Computed properties of CsLaOSe (Pmm2)

This crystal was built from KLaOSe (Pmm2; itself a randomly generated crystal) by replacing K by Cs.

Method
Structure relaxed by PBEsol in the program VASP. Also run on that structure: the hybrid HSE06@PBE (GPAW) and r2SCAN (our DFT code). Relaxed separately: the machine-learned potential MACE-MPA-0.

Computing times, on virtual CPUs of a shared Intel Xeon (Granite Rapids) server
Method | k-points | One run
PBEsol (VASP) | 7×5×6 | not given
r2SCAN (our DFT code) | 7×5×6 | 3 min on 1 CPU
HSE06@PBE (GPAW) | 4×3×3 | not given
MACE-MPA-0 | n/a | under 1 s on 1 CPU
One run is the wall time to compute the 4-atom cell from scratch, at fixed geometry with those k-points, plus any analysis of its bands, orbitals and charges, which differs between methods.

The cell's proportions changed by 27% as it relaxed.

Structure
{"space_group": "Pmm2 (No. 25)", "abc_angstrom": [4.018, 5.395, 6.28], "angles": [90, 90, 90], "sites": [["O", "1c", 0.5, 0, 0.8146], ["Cs", "1d", 0.5, 0.5, 0.597], ["Se", "1b", 0, 0.5, 0.1456], ["La", "1a", 0, 0, 0.9727]]}

La has 2 O at 2.24 and 2 Se at 2.91 Å.

Properties
Band gap (eV): PBEsol gives 0.99, HSE06@PBE gives 2.01, r2SCAN gives 1.38
Formation energy (eV/atom): PBEsol gives −1.990, MACE-MPA-0 gives −2.078
Volume per atom (Å³): PBEsol gives 34.03, MACE-MPA-0 gives 35.88
Harmonic-mean electron mass (m_e): PBEsol gives 0.438, r2SCAN gives 0.505
Harmonic-mean hole mass (m_e): PBEsol gives 0.60, r2SCAN gives 0.66
Highest TO phonon at Γ (cm⁻¹): PBEsol gives 358, MACE-MPA-0 gives 333

In PBEsol the gap is direct; the valence edge is mainly Se p. Local-orbital PBE in the program CP2K has no result, as it relaxes the crystal to another structure.

Stability
At 0 K, PBEsol finds no imaginary vibration at the zone centre, though MACE-MPA-0 finds almost no stiffness against one strain.